Relaxed crystal structures

TiW2O7 (Cmmm), relaxed in r2SCAN+U+rVV10:
{"group": "Cmmm", "cell": {"a": 3.687, "b": 18.128, "c": 3.763}, "sites": [["Ti", "2a", 0, 0, 0], ["W", "4i", 0, 0.3295, 0], ["O", "2d", 0, 0, 0.5], ["O", "4i", 0, 0.2026, 0], ["O", "4i", 0, 0.4268, 0], ["O", "4j", 0, 0.3206, 0.5]]}

TiW2O7 (Imm2), relaxed in r2SCAN+U+rVV10:
{"group": "Imm2", "cell": {"a": 3.79, "b": 3.841, "c": 17.552}, "sites": [["Ti", "2a", 0, 0, 0], ["W", "2b", 0, 0.5, 0.1386], ["W", "2b", 0, 0.5, 0.3548], ["O", "2a", 0, 0, 0.1124], ["O", "2a", 0, 0, 0.3588], ["O", "2a", 0, 0, 0.6413], ["O", "2a", 0, 0, 0.8799], ["O", "2b", 0, 0.5, 0.0206], ["O", "2b", 0, 0.5, 0.2529], ["O", "2b", 0, 0.5, 0.4739]]}

TiW2O7 (P-1), relaxed in r2SCAN+U+rVV10:
{"group": "P-1", "cell": {"a": 4.764, "b": 5.462, "c": 8.866, "alpha": 90.75, "beta": 104.42, "gamma": 90.19}, "sites": [["Ti", "1a", 0, 0, 0], ["Ti", "1e", 0.5, 0.5, 0], ["W", "2i", 0.1244, 0.3252, 0.2978], ["W", "2i", 0.367, 0.1787, 0.7016], ["O", "2i", 0.0043, 0.3823, 0.6567], ["O", "2i", 0.1386, 0.7008, 0.9215], ["O", "2i", 0.1502, 0.8876, 0.6527], ["O", "2i", 0.2784, 0.0069, 0.2047], ["O", "2i", 0.2859, 0.1986, 0.9178], ["O", "2i", 0.379, 0.2539, 0.502], ["O", "2i", 0.4201, 0.5025, 0.2047]]}

TiW2O7 (Pbam), relaxed in r2SCAN+U+rVV10:
{"group": "Pbam", "cell": {"a": 6.332, "b": 10.028, "c": 3.752}, "sites": [["Ti", "2a", 0, 0, 0], ["W", "4g", 0.4275, 0.8522, 0], ["O", "4g", 0.3085, 0.0403, 0], ["O", "4g", 0.1149, 0.8078, 0], ["O", "2b", 0, 0, 0.5], ["O", "4h", 0.4207, 0.8431, 0.5]]}

TiW2O7 (Pnna), relaxed in r2SCAN+U+rVV10:
{"group": "Pnna", "cell": {"a": 5.566, "b": 17.377, "c": 4.618}, "sites": [["Ti", "4d", 0.9573, 0.25, 0.25], ["W", "8e", 0.285, 0.1004, 0.2457], ["O", "8e", 0.7598, 0.2062, 0.9717], ["O", "8e", -0.0061, 0.1508, 0.4626], ["O", "8e", 0.0659, 0.0731, 0.9591], ["O", "4c", 0.25, 0, 0.4076]]}

TiW2O7 (P21/c), relaxed in r2SCAN+U+rVV10:
{"group": "P2_1/n", "cell": {"a": 17.512, "b": 4.754, "c": 5.419, "beta": 92.25}, "sites": [["Ti", "4e", 0.103, 0.2608, 0.3263], ["W", "4e", 0.2495, 0.2601, 0.9968], ["W", "4e", 0.4074, 0.252, 0.6852], ["O", "4e", 0.2923, 0.5908, 0.1965], ["O", "4e", 0.2928, 0.4261, 0.6948], ["O", "4e", 0.3563, 0.0679, -0.0117], ["O", "4e", 0.3573, 0.9567, 0.5033], ["O", "4e", 0.423, 0.551, 0.9136], ["O", "4e", 0.4236, 0.4571, 0.4204], ["O", "4e", 0.4999, 0.0974, 0.7486]]}

TiW2O7 (Pc), relaxed in r2SCAN+U+rVV10:
{"group": "Pc", "cell": {"a": 9.932, "b": 4.701, "c": 10.122, "beta": 99.48}, "sites": [["Ti", "2a", 0, 0.2413, 0], ["Ti", "2a", 0.4448, 0.2587, 0.8782], ["W", "2a", 0.1514, 0.2475, 0.2954], ["W", "2a", 0.2918, 0.2508, 0.5852], ["W", "2a", 0.5854, 0.2504, 0.17], ["W", "2a", 0.8571, 0.2522, 0.7111], ["O", "2a", 0.0224, 0.4512, 0.8355], ["O", "2a", 0.1404, 0.0384, 0.4737], ["O", "2a", 0.1738, 0.4566, 0.1203], ["O", "2a", 0.2798, 0.0598, 0.7584], ["O", "2a", 0.3085, 0.4485, 0.4097], ["O", "2a", 0.4209, 0.036, 0.045], ["O", "2a", 0.4485, 0.4465, 0.7051], ["O", "2a", 0.5484, 0.0424, 0.3093], ["O", "2a", 0.579, 0.4203, 0.9954], ["O", "2a", 0.7248, 0.0198, 0.6263], ["O", "2a", 0.7343, 0.4827, 0.2547], ["O", "2a", 0.8667, 0.0745, 0.886], ["O", "2a", 0.9033, 0.4537, 0.5718], ["O", "2a", 0.9993, 0.0471, 0.1779]]}

TiW2O7 (P-1), relaxed in r2SCAN+U+rVV10:
{"group": "P-1", "cell": {"a": 4.754, "b": 5.421, "c": 9.092, "alpha": 92.1, "beta": 105.71, "gamma": 90.37}, "sites": [["W", "1a", 0, 0, 0], ["W", "1e", 0.5, 0.5, 0], ["W", "2i", 0.158, 0.6841, 0.3137], ["Ti", "2i", 0.6583, 0.1742, 0.2955], ["O", "2i", 0.377, 0.1958, 0.0858], ["O", "2i", 0.2114, 0.6956, 0.0846], ["O", "2i", 0.9199, 0.9885, 0.2139], ["O", "2i", 0.8084, 0.5025, 0.2132], ["O", "2i", 0.4726, 0.9134, 0.3465], ["O", "2i", 0.378, 0.4198, 0.3469], ["O", "2i", 0.097, 0.7471, 0.4988]]}

TiW2O7 (P21), relaxed in r2SCAN+U+rVV10:
{"group": "P2_1", "cell": {"a": 17.545, "b": 4.785, "c": 5.404, "beta": 92.71}, "sites": [["Ti", "2a", 0.0015, 0.0006, 0.7506], ["Ti", "2a", 0.2909, 0.5, 0.6348], ["W", "2a", 0.1449, 0.0039, 0.4555], ["W", "2a", 0.1458, 0.496, 0.9623], ["W", "2a", 0.3035, -0.0092, 0.1476], ["W", "2a", 0.5129, -0.0323, 0.2483], ["O", "2a", 0.0399, 0.3053, 0.9675], ["O", "2a", 0.0389, 0.194, 0.4665], ["O", "2a", 0.103, 0.8217, 0.7572], ["O", "2a", 0.1018, 0.6769, 0.2573], ["O", "2a", 0.1874, 0.3317, 0.6551], ["O", "2a", 0.1879, 0.1666, 0.154], ["O", "2a", 0.2519, 0.8085, 0.4475], ["O", "2a", 0.2531, 0.6956, 0.964], ["O", "2a", 0.3175, 0.2915, 0.3752], ["O", "2a", 0.318, 0.1956, 0.8812], ["O", "2a", 0.3971, 0.8516, 0.2096], ["O", "2a", 0.3952, 0.6289, 0.7123], ["O", "2a", 0.4729, 0.2825, 0.0406], ["O", "2a", 0.4734, 0.1821, 0.5352]]}

TiW2O7 (P1), relaxed in r2SCAN+U+rVV10:
{"group": "P1", "cell": {"a": 7.607, "b": 10.332, "c": 11.159, "alpha": 66.11, "beta": 80.15, "gamma": 79.3}, "sites": [["Ti", "1a", 0, 0, 0], ["Ti", "1a", 0.1032, 0.3029, 0.2721], ["Ti", "1a", 0.3098, 0.7492, 0.9983], ["Ti", "1a", 0.4928, 0.9986, 0.0005], ["Ti", "1a", 0.6019, 0.3068, 0.2717], ["Ti", "1a", 0.808, 0.7627, 0.9953], ["W", "1a", 0.0137, 0.671, 0.2616], ["W", "1a", 0.0488, 0.1555, 0.6357], ["W", "1a", 0.3657, 0.8908, 0.6337], ["W", "1a", 0.4006, 0.3773, 0.0082], ["W", "1a", 0.4195, 0.0533, 0.2597], ["W", "1a", 0.4587, 0.5219, 0.6358], ["W", "1a", 0.5129, 0.674, 0.2627], ["W", "1a", 0.5482, 0.1538, 0.635], ["W", "1a", 0.8664, 0.8962, 0.628], ["W", "1a", 0.8984, 0.3847, 0.0091], ["W", "1a", 0.9195, 0.0554, 0.2537], ["W", "1a", 0.9578, 0.5254, 0.6358], ["O", "1a", 0.0103, 0.3316, 0.6255], ["O", "1a", 0.0224, 0.074, 0.8263], ["O", "1a", 0.0427, 0.7654, 0.0459], ["O", "1a", 0.059, 0.4901, 0.255], ["O", "1a", 0.082, 0.2175, 0.442], ["O", "1a", 0.1007, 0.9393, 0.6369], ["O", "1a", 0.1388, 0.3616, 0.05], ["O", "1a", 0.1633, 0.0964, 0.2547], ["O", "1a", 0.2193, 0.5216, 0.6367], ["O", "1a", 0.2557, 0.9461, 0.0167], ["O", "1a", 0.2642, 0.6843, 0.2267], ["O", "1a", 0.3132, 0.1007, 0.6338], ["O", "1a", 0.3345, 0.8277, 0.8275], ["O", "1a", 0.3525, 0.558, 0.0205], ["O", "1a", 0.3696, 0.2811, 0.2259], ["O", "1a", 0.3941, 0.9656, 0.4463], ["O", "1a", 0.4075, 0.71, 0.6513], ["O", "1a", 0.4336, 0.4234, 0.8365], ["O", "1a", 0.4436, 0.1556, 0.0539], ["O", "1a", 0.469, 0.8862, 0.2233], ["O", "1a", 0.4825, 0.6196, 0.4361], ["O", "1a", 0.5098, 0.3312, 0.6232], ["O", "1a", 0.5188, 0.0758, 0.8265], ["O", "1a", 0.5444, 0.7657, 0.0497], ["O", "1a", 0.5633, 0.4895, 0.2535], ["O", "1a", 0.5798, 0.216, 0.4422], ["O", "1a", 0.6051, 0.94, 0.637], ["O", "1a", 0.6494, 0.3606, 0.0509], ["O", "1a", 0.6556, 0.095, 0.254], ["O", "1a", 0.698, 0.5218, 0.6352], ["O", "1a", 0.7564, 0.9467, 0.0142], ["O", "1a", 0.7735, 0.6858, 0.228], ["O", "1a", 0.8125, 0.1041, 0.6334], ["O", "1a", 0.8326, 0.8295, 0.8242], ["O", "1a", 0.8521, 0.559, 0.0176], ["O", "1a", 0.8709, 0.2782, 0.2279], ["O", "1a", 0.8927, 0.9672, 0.4497], ["O", "1a", 0.9068, 0.7146, 0.6474], ["O", "1a", 0.9297, 0.4309, 0.8373], ["O", "1a", 0.9454, 0.1616, 0.0476], ["O", "1a", 0.9707, 0.8836, 0.2212], ["O", "1a", 0.985, 0.619, 0.4346]]}

TiW2O7 (P-1), relaxed in HSE06+D3:
{"group": "P-1", "cell": {"a": 4.708, "b": 5.43, "c": 8.978, "alpha": 91.85, "beta": 105.75, "gamma": 90.29}, "sites": [["W", "1a", 0, 0, 0], ["W", "1e", 0.5, 0.5, 0], ["W", "2i", 0.1596, 0.6862, 0.3125], ["Ti", "2i", 0.6544, 0.1749, 0.2941], ["O", "2i", 0.3659, 0.1959, 0.0859], ["O", "2i", 0.2236, 0.6959, 0.0851], ["O", "2i", 0.9176, 0.9958, 0.2103], ["O", "2i", 0.8075, 0.5119, 0.2082], ["O", "2i", 0.4717, 0.9184, 0.3466], ["O", "2i", 0.3802, 0.4247, 0.3469], ["O", "2i", 0.0983, 0.747, 0.4987]]}

TiW2O7 (C2/c), relaxed in HSE06+D3:
{"group": "C2/c", "cell": {"a": 17.226, "b": 4.721, "c": 5.421, "beta": 91.38}, "sites": [["Ti", "4c", 0.25, 0.25, 0], ["W", "8f", 0.1021, 0.2478, 0.2956], ["O", "4e", 0, 0.3778, 0.25], ["O", "8f", 0.0784, 0.0527, 0.5754], ["O", "8f", 0.1484, 0.4346, 0.989], ["O", "8f", 0.21, 0.0745, 0.2941]]}

TiW2O7 (I-4m2), relaxed in HSE06+D3:
{"group": "I-4m2", "cell": {"a": 3.785, "c": 17.256}, "sites": [["Ti", "2a", 0, 0, 0], ["W", "4f", 0, 0.5, 0.1421], ["O", "2c", 0, 0.5, 0.25], ["O", "4e", 0, 0, 0.1205], ["O", "4e", 0, 0, 0.357], ["O", "4f", 0, 0.5, 0.0245]]}

TiW2O7 (P-1), relaxed in r2SCAN+U+rVV10:
{"group": "P-1", "cell": {"a": 4.789, "b": 5.436, "c": 17.182, "alpha": 89.97, "beta": 89.07, "gamma": 89}, "sites": [["Ti", "2i", 0.2356, 0.1827, 0.3941], ["Ti", "2i", 0.2532, 0.5335, 0.2559], ["W", "2i", 0.2528, 0.7171, 0.8843], ["W", "2i", 0.2448, 0.7823, 0.0901], ["W", "2i", 0.2552, 0.9817, 0.7542], ["W", "2i", 0.2588, 0.3068, 0.5933], ["O", "2i", 0.0447, 0.4232, 0.9208], ["O", "2i", 0.0552, 0.676, 0.7831], ["O", "2i", 0.0543, 0.0712, 0.0775], ["O", "2i", 0.059, 0.5226, 0.3565], ["O", "2i", 0.0693, 0.8085, 0.2099], ["O", "2i", 0.0662, 0.991, 0.6456], ["O", "2i", 0.1028, 0.2533, 0.5002], ["O", "2i", 0.4021, 0.7485, 0.9951], ["O", "2i", 0.427, 0.288, 0.7078], ["O", "2i", 0.4209, 0.2158, 0.2911], ["O", "2i", 0.427, 0.498, 0.1502], ["O", "2i", 0.446, 0.5768, 0.5768], ["O", "2i", 0.4469, 0.918, 0.4238], ["O", "2i", 0.4571, 0.0384, 0.8575]]}

TiW2O7 (P-1), relaxed in r2SCAN+U+rVV10:
{"group": "P-1", "cell": {"a": 4.737, "b": 5.448, "c": 17.429, "alpha": 91.83, "beta": 88.82, "gamma": 89.62}, "sites": [["Ti", "2i", 0.2397, 0.1765, 0.3984], ["Ti", "2i", 0.2496, 0.494, 0.2533], ["W", "2i", 0.2374, 0.6993, 0.905], ["W", "2i", 0.2664, 0.7971, 0.1065], ["W", "2i", 0.2474, 0.9993, 0.7469], ["W", "2i", 0.2571, 0.3153, 0.594], ["O", "2i", 0.0532, 0.4156, 0.9215], ["O", "2i", 0.0656, 0.6994, 0.7897], ["O", "2i", 0.0552, 0.0904, 0.0759], ["O", "2i", 0.0553, 0.5074, 0.3546], ["O", "2i", 0.0841, 0.7971, 0.2145], ["O", "2i", 0.0622, 1.0053, 0.6406], ["O", "2i", 0.0992, 0.2559, 0.5016], ["O", "2i", 0.4049, 0.746, 0.9964], ["O", "2i", 0.4254, 0.3046, 0.7057], ["O", "2i", 0.4195, 0.2016, 0.2933], ["O", "2i", 0.4488, 0.4834, 0.1505], ["O", "2i", 0.4487, 0.5837, 0.5757], ["O", "2i", 0.4477, 0.9118, 0.4249], ["O", "2i", 0.4298, -0.0066, 0.8541]]}

TiW2O7 (P-1), relaxed in HSE06+D3:
{"group": "P-1", "cell": {"a": 4.758, "b": 5.394, "c": 16.975, "alpha": 89.48, "beta": 88.89, "gamma": 88.62}, "sites": [["Ti", "2i", 0.235, 0.1817, 0.3936], ["Ti", "2i", 0.2617, 0.5392, 0.2564], ["W", "2i", 0.2394, 0.7323, 0.8795], ["W", "2i", 0.2555, 0.7691, 0.0883], ["W", "2i", 0.2503, 0.9749, 0.7575], ["W", "2i", 0.257, 0.3065, 0.5941], ["O", "2i", 0.0325, 0.4378, 0.9194], ["O", "2i", 0.0416, 0.6732, 0.7813], ["O", "2i", 0.0579, 0.0609, 0.0784], ["O", "2i", 0.0651, 0.5251, 0.3568], ["O", "2i", 0.0694, 0.8107, 0.2093], ["O", "2i", 0.0642, 0.9867, 0.648], ["O", "2i", 0.1042, 0.252, 0.5003], ["O", "2i", 0.3994, 0.7505, 0.9911], ["O", "2i", 0.4234, 0.2831, 0.7085], ["O", "2i", 0.4303, 0.2167, 0.2911], ["O", "2i", 0.4374, 0.494, 0.1511], ["O", "2i", 0.443, 0.5751, 0.5771], ["O", "2i", 0.4475, 0.92, 0.4236], ["O", "2i", 0.4527, 0.0462, 0.8575]]}
